Relaxed structures from a DFT study of B on N's site in YAl3N4 (Cm)

They can include metastable forms and reference structures, such as a clean host or a free molecule. Learned potentials proposed many of the starting structures, and made any amorphous part.

A periodic cell (Al27BN35Y9, charge +1, atomic moments summing to 0.6 μB), relaxed in r2SCAN:
72
Lattice="0 -9.8123 0 9.1326 0 5.0285 -8.6343 -4.9061 5.0669" pbc="T T T"
Y -0.049 -9.736 0.089
Y 0.083 -3.03 0.163
N 0.167 -8.022 1.3
N 0.098 -4.782 1.309
N -0.087 -1.306 1.836
Al 1.877 -8.104 2.1
Al 1.81 -4.881 2.075
Al -1.414 -8.066 2.277
Al 1.919 -1.587 2.257
Al -1.779 -1.962 2.4
Al -1.363 -4.975 2.452
B -0.696 -10.129 2.885
N 4.738 -8.126 3.332
N -1.225 -6.608 3.435
N 4.729 -4.866 3.435
N 4.704 -1.642 3.357
N -1.279 -3.4 3.474
N 1.22 -4.933 3.924
N -4.516 -9.811 3.997
N 1.404 -8.142 3.983
N -4.657 -6.55 3.983
N -4.663 -3.316 3.988
N 1.458 -1.73 4.093
Al 6.328 -8.15 4.376
Al 6.316 -1.664 4.367
Al -5.479 -11.438 4.48
Al -5.499 -8.202 4.496
Al 0.402 -6.584 4.476
Al -5.568 -4.934 4.515
Al 6.34 -4.887 4.464
Al 0.397 -3.291 4.498
Al 0.65 -9.839 4.582
Y -2.396 -9.786 4.858
Y 3.338 -8.189 5.048
Y 3.151 -4.978 4.981
Y -2.748 -13.082 5.108
Y -2.718 -6.54 5.063
Y 3.395 -1.715 5.158
N -2.549 -11.329 6.312
N 3.36 -9.806 6.419
N -2.545 -8.231 6.356
N 5.961 -8.15 6.415
N 3.306 -6.56 6.409
N -2.562 -4.919 6.413
N 3.266 -3.431 6.407
N 5.807 -1.78 6.37
N -5.82 -11.388 6.506
N 0.14 -9.808 6.527
N -5.899 -8.131 6.523
N 0.092 -6.557 6.516
N 6.009 -4.956 6.507
N 0.065 -3.28 6.528
N -5.871 -4.889 6.551
Al -0.867 -11.431 7.114
Al 5.073 -9.816 7.14
Al 5.005 -6.543 7.136
Al -0.859 -4.923 7.147
Al 4.932 -3.436 7.15
Al -0.843 -8.188 7.159
Al -4.021 -11.361 7.448
Al 1.882 -9.81 7.513
Al -4.048 -8.195 7.455
Al 1.841 -6.571 7.521
Al -4.058 -4.892 7.493
Al 1.822 -3.317 7.519
N 2.053 -11.466 8.455
N 1.966 -8.211 8.564
N 1.92 -4.958 8.562
N -1.413 -11.431 8.978
N -1.425 -4.915 9.026
N -1.329 -8.169 9.055
Y 0.539 -11.305 10.008

A periodic cell (Al27BN35Y9, charge +3, atomic moments summing to 0.5 μB), relaxed in r2SCAN:
72
Lattice="0 -9.8123 0 9.1326 0 5.0285 -8.6343 -4.9061 5.0669" pbc="T T T"
Y -0.021 -3.179 0.013
Y -0.002 -9.842 0.07
N 0.144 -4.831 1.307
N 0.101 -8.183 1.369
N 0.061 -1.607 1.671
Al 2.159 -1.579 2.045
Al 1.843 -8.134 2.086
Al 1.851 -4.897 2.074
Al -1.839 -11.183 2.321
Al -1.407 -8.031 2.406
Al -1.337 -4.889 2.383
B 0.1 -2.181 2.976
N 4.597 -1.607 3.306
N 4.722 -8.136 3.409
N -1.217 -6.444 3.442
N 4.734 -4.897 3.393
N -0.942 -3.108 3.427
N -4.625 -3.242 3.938
N 1.185 -1.737 3.888
N -4.644 -9.77 3.975
N 1.305 -8.161 3.956
N -4.648 -6.507 3.995
N 1.307 -4.936 3.978
N 7.203 -0.007 3.973
Al 6.24 -1.628 4.338
Al 6.322 -8.147 4.439
Al 6.332 -4.882 4.428
Al -5.511 -11.415 4.491
Al -5.532 -8.153 4.472
Al 0.391 -6.54 4.495
Al -5.521 -4.867 4.467
Al 0.42 -9.663 4.632
Al 0.506 -3.45 4.773
Y -2.627 -9.798 4.935
Y 3.25 -8.122 5.044
Y 3.265 -4.935 5.014
Y -2.648 -3.241 4.959
Y -8.609 -11.423 5.054
Y 3.227 -11.422 5.063
Y -2.72 -6.519 5.082
N -2.574 -11.427 6.311
N 3.241 -3.285 6.348
N 5.781 -1.648 6.299
N 3.288 -9.771 6.369
N -2.561 -8.209 6.359
N 3.338 -6.51 6.425
N -2.551 -4.827 6.369
N -5.821 -14.648 6.491
N -5.845 -11.425 6.52
N -5.835 -8.162 6.498
N 5.982 -8.126 6.499
N 0.08 -6.529 6.51
N 6.016 -4.849 6.523
N 0.108 -9.816 6.553
N 0.089 -3.276 6.6
Al 4.969 -9.739 7.138
Al -0.872 -8.166 7.134
Al 4.941 -3.283 7.091
Al -0.897 -11.431 7.152
Al 5.03 -6.494 7.168
Al -0.879 -4.907 7.178
Al -4.034 -14.63 7.465
Al -4.04 -11.425 7.459
Al 1.863 -9.79 7.535
Al -4.041 -8.209 7.454
Al 1.846 -6.517 7.509
Al 1.855 -13.075 7.557
N 2.013 -11.431 8.496
N 1.958 -8.151 8.518
N 1.955 -4.891 8.548
N -1.416 -11.424 9.007
N -1.432 -8.142 8.998

A periodic cell (Al27BN35Y9, charge +1, atomic moments summing to 0.5 μB), relaxed in r2SCAN:
72
Lattice="0 -9.8123 0 9.1326 0 5.0285 -8.6343 -4.9061 5.0669" pbc="T T T"
N 0.157 -8.184 1.365
N 0.164 -4.906 1.403
N 0.156 -1.629 1.364
Al 1.869 -4.906 2.142
N 2.739 -9.812 2.292
Al 1.745 -8.062 2.267
Al 1.745 -1.748 2.265
Al -1.325 -8.177 2.497
Al -1.351 -4.907 2.485
Al -1.325 -1.635 2.499
N 4.78 -4.904 3.414
N -1.19 -9.811 3.464
N 4.899 -8.134 3.457
N -1.282 -6.53 3.518
N -1.282 -3.285 3.517
N 4.9 -1.673 3.46
N -4.523 -6.594 3.836
N -4.528 -3.22 3.834
N -4.608 -9.812 3.939
Al -5.411 -4.908 4.034
N 1.28 -4.907 4.007
N 1.211 -11.506 4.071
N 1.214 -8.119 4.075
Al -5.463 -11.461 4.407
Al -5.463 -8.163 4.408
Al 0.385 -9.813 4.534
Al 6.454 -8.14 4.508
Al 0.352 -6.512 4.539
Al 6.393 -4.906 4.455
Al 0.351 -3.303 4.538
Al 6.455 -1.671 4.509
Y 3.257 -8.205 4.943
Y 3.253 -1.612 4.942
Y -2.694 -9.811 5.041
Y 3.258 -4.91 5.026
Y -8.547 -11.427 5.082
Y -8.548 -8.198 5.082
Y -8.485 -4.906 5.054
Y -2.744 -6.383 5.196
Y -2.748 -3.415 5.191
B -5.315 -4.907 6.126
N 3.394 -9.816 6.336
N 3.419 -6.592 6.319
N 3.418 -3.225 6.317
N -2.535 -11.494 6.358
N -2.536 -8.125 6.357
N 0.116 -9.811 6.533
N 6.11 -8.201 6.469
N 0.113 -6.559 6.529
N 6.062 -4.906 6.456
N 0.115 -3.254 6.527
N 6.11 -1.613 6.472
N -5.798 -11.476 6.586
N -5.798 -8.148 6.586
Al 5.153 -6.597 7.041
Al 5.152 -3.216 7.039
Al -0.829 -11.437 7.143
Al 5.104 -9.813 7.088
Al -0.831 -8.186 7.144
Al -0.674 -4.907 7.167
Al 1.912 -6.592 7.408
Al 1.912 -3.222 7.409
Al -3.988 -11.439 7.516
Al 1.918 -9.813 7.466
Al -3.987 -8.181 7.516
Al -3.696 -4.904 7.729
N 2.005 -4.907 8.29
N 2.042 -11.451 8.459
N 2.043 -8.176 8.458
N -1.329 -11.424 9.011
N -1.329 -8.198 9.013
N -1.337 -4.905 8.979

A periodic cell (Al54BN71Y18), relaxed in r2SCAN:
144
Lattice="-6.4205 -3.2708 -10.0826 -5.9223 -11.4476 0.0128 -11.8446 6.5415 0.0256" pbc="T T T"
Y -18.34 -9.639 -9.927
Y -18.345 -6.7 -9.916
B -20.915 -8.187 -9.022
N -12.188 -3.226 -8.765
N -12.205 -13.119 -8.709
N -12.16 -9.841 -8.729
N -12.166 -6.539 -8.749
N -18.101 -4.984 -8.73
N -18.123 -1.663 -8.739
N -12.176 0.095 -8.748
N -18.143 1.639 -8.704
N -15.391 -9.835 -8.586
N -9.514 -8.194 -8.626
N -15.402 -6.523 -8.581
N -21.369 -4.963 -8.552
N -9.522 -4.904 -8.621
N -15.453 -3.26 -8.603
N -9.521 -1.633 -8.614
N -15.463 0.041 -8.556
Al -16.369 -8.183 -8.054
Al -10.465 -9.829 -7.977
Al -10.469 -6.549 -7.999
Al -16.385 -4.913 -7.978
Al -10.488 -3.262 -8.005
Al -16.426 -1.638 -7.982
Al -10.457 0.015 -7.992
Al -10.611 -13.019 -7.806
Al -16.553 1.552 -7.799
N -15.567 3.253 -7.751
Al -13.64 -9.835 -7.613
Al -13.637 -6.535 -7.626
Al -19.589 -4.919 -7.605
Al -7.78 -4.901 -7.617
Al -13.664 -3.256 -7.646
Al -7.768 -1.651 -7.612
Al -19.604 -1.645 -7.615
Al -13.66 0.012 -7.624
Al -19.436 -8.19 -7.412
N -13.511 -8.182 -6.658
N -13.529 -4.891 -6.667
N -13.523 -1.622 -6.667
N -13.545 -11.448 -6.607
N -7.667 -6.564 -6.636
N -19.372 -6.507 -6.595
N -19.471 -3.288 -6.642
N -7.649 -3.276 -6.603
N -13.454 1.584 -6.583
N -17.003 -8.186 -6.175
N -11.024 -9.823 -6.101
N -11.052 -6.544 -6.138
N -16.93 -4.884 -6.109
N -11.05 -3.268 -6.144
N -16.998 -1.631 -6.112
N -10.999 -0.016 -6.129
N -5.198 -1.596 -5.99
N -17.079 1.578 -5.977
Al -11.916 -8.189 -5.614
Al -17.806 -6.514 -5.579
Al -11.929 -4.903 -5.635
Al -17.858 -3.27 -5.613
Al -11.919 -1.628 -5.629
Al -11.888 1.594 -5.569
Al -11.957 -11.42 -5.526
Al -6.078 -6.58 -5.55
Al -6.061 -3.273 -5.531
Y -15.052 -8.221 -5.101
Y -15.041 -1.586 -5.075
Y -15.06 1.665 -5.065
Y -9.09 -9.802 -5.005
Y -20.941 -6.553 -5.029
Y -9.156 -6.534 -5.009
Y -14.997 -4.895 -5.031
Y -9.158 -3.29 -4.998
Y -9.106 -0.035 -4.997
N -14.886 -6.599 -3.758
N -8.967 -11.468 -3.678
N -9.014 -8.161 -3.657
N -14.885 -3.211 -3.738
N -14.916 0.036 -3.696
N -8.992 1.642 -3.695
N -14.917 3.267 -3.686
N -12.209 -8.207 -3.593
N -18.167 -6.571 -3.596
N -12.238 -4.906 -3.612
N -9.024 -4.913 -3.631
N -18.203 -3.243 -3.603
N -9.004 -1.668 -3.636
N -12.211 -1.606 -3.609
N -12.218 1.634 -3.56
N -6.352 -6.552 -3.538
N -6.342 -3.278 -3.517
N -6.342 0.008 -3.529
Al -13.157 -6.597 -3.019
Al -13.154 -3.215 -3.012
Al -13.207 0.01 -2.956
Al -7.309 -8.163 -2.926
Al -19.093 -4.913 -2.92
Al -7.314 -4.911 -2.902
Al -7.301 -1.648 -2.905
Al -7.29 1.642 -2.943
Al -13.207 3.258 -2.949
Al -16.409 -6.581 -2.682
Al -16.429 -3.227 -2.69
Al -4.545 -3.272 -2.581
Al -16.398 0.011 -2.577
Al -4.539 -0.011 -2.589
Al -10.465 1.638 -2.574
Al -10.483 -8.179 -2.538
Al -10.509 -4.911 -2.524
Al -10.491 -1.645 -2.534
N -16.308 -4.901 -1.846
N -10.317 -9.838 -1.583
N -4.431 -4.909 -1.597
N -16.284 -1.648 -1.612
N -4.396 -1.635 -1.598
N -10.349 0.014 -1.58
N -10.352 3.295 -1.611
N -10.431 -6.551 -1.506
N -10.44 -3.274 -1.502
N -13.708 -6.585 -1.206
N -13.704 -3.222 -1.201
N -7.853 -8.176 -1.06
N -13.777 -0.008 -1.083
N -1.825 -0.004 -1.067
N -7.851 1.649 -1.072
N -13.758 3.262 -1.076
Al -14.621 -4.901 -1
N -7.882 -4.91 -1.044
N -7.867 -1.64 -1.047
Al -14.648 -1.665 -0.626
Al -2.777 -1.626 -0.573
Al -8.735 0.011 -0.55
Al -14.658 1.628 -0.555
Al -8.723 3.306 -0.624
Al -8.702 -9.835 -0.549
Al -8.77 -6.549 -0.528
Al -8.775 -3.272 -0.524
Y -5.912 -8.204 0.01
Y -17.585 -4.917 -0.008
Y -5.931 -4.922 0.014
Y -5.912 -1.62 0
Y -11.852 -0.058 0.011
Y -5.905 1.703 -0.01
Y -11.836 3.264 0.016

A periodic cell (Al54BN71Y18, charge +2), relaxed in r2SCAN:
144
Lattice="-6.4205 -3.2708 -10.0826 -5.9223 -11.4476 0.0128 -11.8446 6.5415 0.0256" pbc="T T T"
Y -12.328 -4.884 -10.068
Y -24.117 -8.19 -10.038
Y -18.267 -3.338 -10.049
Y -18.321 -9.646 -9.891
Y -18.311 -6.7 -9.87
B -20.457 -8.183 -8.784
N -12.272 -13.054 -8.748
N -12.176 -9.815 -8.731
N -12.186 -6.539 -8.736
N -18.093 -4.992 -8.7
N -12.205 -3.219 -8.744
N -18.122 -1.678 -8.716
N -12.185 0.1 -8.726
N -18.204 1.58 -8.731
N -15.401 -9.834 -8.592
N -9.519 -8.182 -8.618
N -15.405 -6.523 -8.581
N -21.366 -4.938 -8.563
N -9.556 -4.904 -8.622
N -15.449 -3.267 -8.587
N -9.553 -1.629 -8.616
N -15.453 0.022 -8.568
N -21.731 -8.186 -8.475
Al -10.481 -9.8 -7.984
Al -16.202 -8.181 -8.014
Al -10.489 -6.548 -7.992
Al -10.506 -3.263 -7.99
Al -16.426 -1.653 -7.965
Al -10.464 0.002 -7.971
Al -10.646 -12.954 -7.922
Al -16.373 -4.899 -7.949
Al -16.579 1.495 -7.906
Al -13.629 -9.835 -7.594
Al -13.63 -6.525 -7.6
Al -19.588 -4.912 -7.587
Al -7.819 -4.916 -7.629
Al -13.671 -3.251 -7.624
Al -19.606 -1.643 -7.601
Al -7.806 -1.639 -7.629
Al -13.663 0.007 -7.599
Al -18.727 -8.185 -7.202
N -13.551 -11.458 -6.615
N -13.583 -8.18 -6.625
N -7.663 -6.555 -6.628
N -19.329 -6.527 -6.587
N -13.538 -4.886 -6.644
N -19.472 -3.291 -6.615
N -7.651 -3.275 -6.64
N -13.533 -1.615 -6.627
N -13.411 1.614 -6.582
N -17.065 -8.179 -6.159
N -11.059 -9.818 -6.114
N -11.078 -6.553 -6.126
N -16.91 -4.856 -6.07
N -11.048 -3.277 -6.12
N -16.987 -1.619 -6.095
N -5.15 -1.627 -6.095
N -10.988 -0.04 -6.095
N -17.017 1.615 -6.071
Al -11.951 -11.441 -5.565
Al -11.948 -8.188 -5.599
Al -6.061 -6.554 -5.576
Al -11.929 -4.904 -5.619
Al -6.05 -3.274 -5.591
Al -17.862 -3.246 -5.583
Al -11.918 -1.651 -5.596
Al -17.804 -6.41 -5.468
Al -11.882 1.501 -5.463
Y -20.937 -6.546 -5.053
Y -15.037 1.642 -5.073
Y -9.13 -9.8 -5.015
Y -15.096 -8.191 -5.032
Y -9.166 -6.53 -5.015
Y -14.972 -4.886 -4.988
Y -9.136 -3.288 -5.003
Y -15.049 -1.625 -5.025
Y -9.073 -0.044 -4.976
N -8.992 -11.47 -3.698
N -9.027 -8.158 -3.664
N -14.9 -6.569 -3.678
N -14.913 0.03 -3.689
N -8.998 1.645 -3.683
N -14.92 3.267 -3.712
N -12.231 -8.202 -3.572
N -6.347 -6.542 -3.558
N -12.255 -4.907 -3.572
N -9.04 -4.913 -3.628
N -18.195 -3.252 -3.561
N -6.339 -3.283 -3.565
N -14.887 -3.24 -3.648
N -9.008 -1.681 -3.622
N -12.22 -1.613 -3.567
N -6.35 -0.009 -3.567
N -18.162 -6.539 -3.54
N -12.22 1.627 -3.527
Al -13.152 -6.598 -2.979
Al -13.143 -3.214 -2.966
Al -7.299 -11.434 -2.928
Al -7.321 -8.159 -2.941
Al -7.315 -4.909 -2.923
Al -7.291 -1.66 -2.913
Al -13.217 0 -2.92
Al -7.287 1.632 -2.936
Al -13.228 3.262 -2.938
Al -16.415 -6.57 -2.595
Al -4.552 -3.277 -2.599
Al -16.441 -3.228 -2.621
Al -16.405 0.016 -2.576
Al -4.561 -0.018 -2.598
Al -10.491 -8.181 -2.536
Al -10.517 -4.907 -2.52
Al -10.487 -1.644 -2.519
Al -10.453 1.629 -2.54
N -16.292 -4.896 -1.683
N -10.35 -9.841 -1.593
N -4.441 -4.907 -1.605
N -16.279 -1.634 -1.59
N -4.425 -1.643 -1.614
N -10.345 0.008 -1.56
N -10.35 3.286 -1.58
N -10.46 -6.545 -1.49
N -10.451 -3.277 -1.474
N -7.895 -8.169 -1.081
N -13.729 -6.566 -1.126
Al -14.571 -4.895 -1.06
N -7.893 -4.909 -1.056
N -13.713 -3.236 -1.112
N -13.775 -0.006 -1.059
N -1.886 0 -1.072
N -7.85 1.643 -1.065
N -13.795 3.262 -1.089
N -7.856 -1.645 -1.048
Al -8.737 -9.827 -0.558
Al -8.777 -6.547 -0.554
Al -2.832 -4.914 -0.578
Al -14.666 -1.636 -0.576
Al -2.812 -1.633 -0.579
Al -8.737 3.276 -0.574
Al -8.76 -3.263 -0.541
Al -8.728 0.002 -0.539
Y -5.962 -8.154 -0.024
Y -5.943 -4.9 0.006
Y -5.908 1.705 0.006
Y -11.884 3.218 -0.001

A periodic cell (Al54BN71Y18, charge +4), relaxed in r2SCAN:
144
Lattice="-6.4205 -3.2708 -10.0826 -5.9223 -11.4476 0.0128 -11.8446 6.5415 0.0256" pbc="T T T"
Y -18.248 -9.711 -9.919
Y -18.244 -6.641 -9.926
B -20.649 -8.175 -9.788
N -12.181 -13.077 -8.763
N -12.204 -9.789 -8.775
N -12.211 -6.528 -8.777
N -15.472 -9.817 -8.666
N -9.518 -8.186 -8.657
N -18.099 -4.951 -8.729
N -9.516 -4.912 -8.661
N -12.206 -3.248 -8.748
N -18.1 -1.664 -8.715
N -9.517 -1.633 -8.668
N -12.194 0.038 -8.744
N -18.104 1.632 -8.743
N -15.462 -6.523 -8.641
N -21.38 -4.898 -8.562
N -15.436 -3.255 -8.611
N -15.449 -0.002 -8.556
N -21.393 -8.177 -8.487
Al -10.478 -6.549 -8.072
Al -10.52 -13.032 -7.954
Al -10.495 -9.799 -8.029
Al -16.388 -4.872 -7.983
Al -10.468 -3.27 -8.047
Al -16.405 -1.634 -7.954
Al -10.463 -0.021 -8.016
Al -16.446 1.589 -7.937
Al -15.994 -8.178 -7.821
Al -7.742 -4.903 -7.655
Al -7.744 -1.66 -7.668
Al -13.636 -9.851 -7.632
Al -19.566 -8.179 -7.575
Al -13.649 -6.498 -7.647
Al -19.608 -4.891 -7.627
Al -13.688 -3.238 -7.648
Al -19.603 -1.639 -7.63
Al -13.679 -0.005 -7.616
N -13.549 -11.466 -6.666
N -13.708 -8.173 -6.67
N -7.613 -6.551 -6.664
N -19.41 -6.549 -6.686
N -7.609 -3.273 -6.665
N -13.468 1.656 -6.668
N -13.59 -4.885 -6.618
N -19.475 -3.278 -6.646
N -13.568 -1.619 -6.599
N -11.083 -9.81 -6.177
N -11.099 -6.562 -6.211
N -11.028 -3.258 -6.182
N -11.006 0.007 -6.168
N -16.876 -8.169 -6.139
N -16.931 -4.892 -6.109
N -16.914 -1.64 -6.081
N -5.107 -1.624 -6.119
N -16.964 1.631 -6.097
Al -11.891 -4.89 -5.763
Al -11.949 -8.202 -5.715
Al -17.832 -6.541 -5.65
Al -11.889 -1.604 -5.693
Al -11.935 -11.456 -5.617
Al -5.998 -3.27 -5.616
Al -17.876 -3.246 -5.632
Al -17.849 -0.007 -5.587
Al -11.876 1.63 -5.618
Y -9.141 -9.815 -5.061
Y -9.159 -6.517 -5.101
Y -9.105 -3.248 -5.059
Y -15.015 1.565 -5.065
Y -20.913 -6.561 -5.029
Y -15.046 -4.905 -4.989
Y -9.095 0.033 -5.043
Y -14.998 -8.045 -4.864
Y -15.011 -1.753 -4.944
N -8.923 -11.457 -3.712
N -12.173 -8.215 -3.664
N -8.983 -8.143 -3.748
N -18.156 -6.617 -3.669
N -12.046 -4.893 -3.673
N -8.941 -4.902 -3.726
N -8.947 -1.614 -3.703
N -14.874 -0.08 -3.698
N -8.959 1.697 -3.696
N -14.898 3.211 -3.735
N -6.285 -6.536 -3.581
N -6.293 -3.265 -3.583
N -18.171 -3.21 -3.644
N -12.119 -1.587 -3.635
N -6.304 0.02 -3.59
N -12.202 1.607 -3.581
N -14.673 -6.371 -3.369
N -14.679 -3.415 -3.387
Al -12.82 -6.548 -3.201
Al -12.831 -3.238 -3.224
Al -7.294 -8.126 -3.004
Al -7.245 -4.896 -2.992
Al -7.244 -1.629 -2.969
Al -13.212 3.205 -2.976
Al -19.061 -4.902 -2.937
Al -13.173 -0.027 -2.94
Al -7.25 1.64 -2.944
Al -10.395 -8.209 -2.587
Al -16.538 -6.608 -2.616
Al -10.34 -4.89 -2.562
Al -4.517 -3.29 -2.625
Al -16.535 -3.189 -2.628
Al -10.381 -1.585 -2.564
Al -16.37 -0.014 -2.577
Al -4.509 -0.02 -2.635
Al -10.448 1.651 -2.572
N -16.492 -4.899 -1.915
Al -14.647 -4.897 -1.945
N -4.376 -1.647 -1.651
N -10.314 -9.838 -1.634
N -10.47 -6.543 -1.596
N -4.407 -4.935 -1.629
N -10.434 -3.249 -1.575
N -16.266 -1.67 -1.579
N -10.304 0.043 -1.592
N -10.332 3.311 -1.592
N -7.889 -8.158 -1.137
N -7.916 -4.895 -1.122
N -7.848 -1.607 -1.093
N -13.76 -0.119 -1.073
N -1.832 -0.01 -1.1
N -7.83 1.754 -1.072
N -13.756 3.222 -1.115
Al -8.699 -9.843 -0.6
Al -8.761 -6.543 -0.607
N -13.97 -6.17 -0.588
N -13.973 -3.638 -0.588
Al -8.735 -3.233 -0.59
Al -2.765 -1.647 -0.617
Al -8.702 0.056 -0.554
Al -14.651 1.586 -0.573
Al -14.705 -1.723 -0.455
Al -8.771 3.363 -0.455
Y -5.953 -4.891 -0.055
Y -5.972 -8.17 -0.023
Y -17.613 -4.911 -0.007
Y -5.885 -1.608 -0.045
Y -11.82 -0.028 0.007
Y -5.875 1.667 -0.022
Y -11.866 3.244 0.022

A periodic cell (Al54BN71Y18, charge -1, atomic moments summing to 0.5 μB), relaxed in r2SCAN:
144
Lattice="-6.4205 -3.2708 -10.0826 -5.9223 -11.4476 0.0128 -11.8446 6.5415 0.0256" pbc="T T T"
Y -18.388 -9.64 -9.928
Y -18.402 -6.708 -9.912
B -20.962 -8.202 -9.015
N -12.166 -6.54 -8.765
N -12.185 -3.229 -8.779
N -18.133 -1.665 -8.751
N -12.181 0.09 -8.757
N -12.204 -13.119 -8.701
N -12.166 -9.842 -8.74
N -18.11 -4.98 -8.743
N -18.143 1.636 -8.697
N -15.394 -9.835 -8.594
N -9.519 -8.19 -8.638
N -15.403 -6.522 -8.588
N -21.373 -4.936 -8.551
N -9.521 -4.903 -8.629
N -15.456 -3.266 -8.612
N -9.52 -1.632 -8.623
N -15.469 0.007 -8.548
Al -16.387 -8.182 -8.07
Al -10.467 -9.831 -7.985
Al -10.468 -6.547 -8.013
Al -16.395 -4.917 -7.993
Al -10.484 -3.261 -8.015
Al -16.435 -1.642 -7.99
Al -10.461 0.017 -8.003
Al -10.579 -13.052 -7.823
Al -16.523 1.579 -7.817
Al -13.664 -3.257 -7.66
Al -13.647 -9.831 -7.627
Al -13.639 -6.535 -7.642
Al -19.598 -4.922 -7.614
Al -7.776 -4.902 -7.617
Al -19.611 -1.65 -7.624
Al -7.764 -1.649 -7.612
Al -13.67 0.014 -7.635
N -15.595 3.251 -7.636
Al -19.527 -8.192 -7.441
N -13.503 -8.178 -6.675
N -13.526 -4.891 -6.685
N -13.518 -1.627 -6.681
N -13.559 -11.436 -6.611
N -7.686 -6.573 -6.64
N -19.368 -6.509 -6.603
N -19.476 -3.289 -6.646
N -7.665 -3.274 -6.603
N -13.45 1.581 -6.59
N -16.987 -8.187 -6.183
N -11.05 -6.542 -6.152
N -11.048 -3.269 -6.158
N -11.024 -9.819 -6.108
N -16.936 -4.886 -6.124
N -17.012 -1.637 -6.12
N -10.999 -0.015 -6.141
N -5.229 -1.582 -5.987
N -17.116 1.564 -5.977
Al -11.929 -4.902 -5.651
Al -11.913 -8.188 -5.628
Al -6.094 -6.587 -5.557
Al -17.807 -6.525 -5.593
Al -17.863 -3.275 -5.619
Al -11.919 -1.627 -5.645
Al -11.889 1.602 -5.586
Al -11.967 -11.412 -5.533
Al -6.067 -3.272 -5.545
Y -15.042 -8.23 -5.119
Y -20.958 -6.55 -5.068
Y -15.003 -4.893 -5.057
Y -15.049 -1.568 -5.104
Y -15.085 1.677 -5.11
Y -9.089 -9.813 -5.008
Y -9.164 -6.535 -5.008
Y -9.168 -3.29 -4.999
Y -9.114 -0.038 -4.999
N -14.886 -6.599 -3.793
N -14.889 -3.199 -3.781
N -8.963 -11.48 -3.688
N -9.009 -8.165 -3.66
N -14.921 0.052 -3.719
N -8.989 1.638 -3.699
N -14.919 3.27 -3.706
N -12.203 -8.209 -3.611
N -18.159 -6.574 -3.605
N -12.234 -4.903 -3.64
N -9.029 -4.913 -3.632
N -18.203 -3.248 -3.61
N -9.006 -1.671 -3.637
N -12.209 -1.598 -3.631
N -12.213 1.637 -3.569
N -6.359 -6.555 -3.537
N -6.345 -3.276 -3.515
N -6.342 0.01 -3.526
Al -13.156 -6.594 -3.05
Al -13.158 -3.211 -3.048
Al -13.214 0.018 -2.976
Al -13.207 3.26 -2.966
Al -7.305 -8.169 -2.927
Al -19.086 -4.922 -2.925
Al -7.317 -4.91 -2.908
Al -7.302 -1.648 -2.909
Al -7.29 1.643 -2.947
Al -16.396 -6.577 -2.696
Al -16.417 -3.229 -2.707
Al -4.54 -3.271 -2.593
Al -16.396 0.013 -2.59
Al -4.532 -0.013 -2.596
Al -10.464 1.644 -2.581
Al -10.48 -8.176 -2.542
Al -10.515 -4.91 -2.521
Al -10.497 -1.647 -2.537
N -16.291 -4.899 -1.871
N -10.304 -9.839 -1.589
N -4.43 -4.906 -1.606
N -16.282 -1.648 -1.628
N -4.384 -1.636 -1.603
N -10.349 0.017 -1.589
N -10.347 3.3 -1.621
N -10.438 -6.552 -1.507
N -10.453 -3.273 -1.5
N -13.701 -6.588 -1.261
N -13.7 -3.217 -1.258
N -7.845 -8.173 -1.06
N -7.871 -1.64 -1.05
N -13.782 -0.011 -1.101
N -1.801 -0.007 -1.068
N -7.851 1.655 -1.076
N -13.752 3.259 -1.088
Al -14.623 -4.902 -0.961
N -7.888 -4.908 -1.048
Al -8.684 -9.839 -0.554
Al -14.647 -1.682 -0.639
Al -2.76 -1.624 -0.579
Al -8.736 0.015 -0.556
Al -14.655 1.627 -0.566
Al -8.72 3.328 -0.625
Al -8.779 -6.549 -0.53
Al -8.789 -3.273 -0.526
Y -5.897 -8.214 0.008
Y -17.525 -4.921 0.001
Y -5.934 -4.925 0.002
Y -5.908 -1.622 -0.015
Y -11.861 -0.059 -0.003
Y -5.9 1.707 -0.021
Y -11.827 3.272 0.012
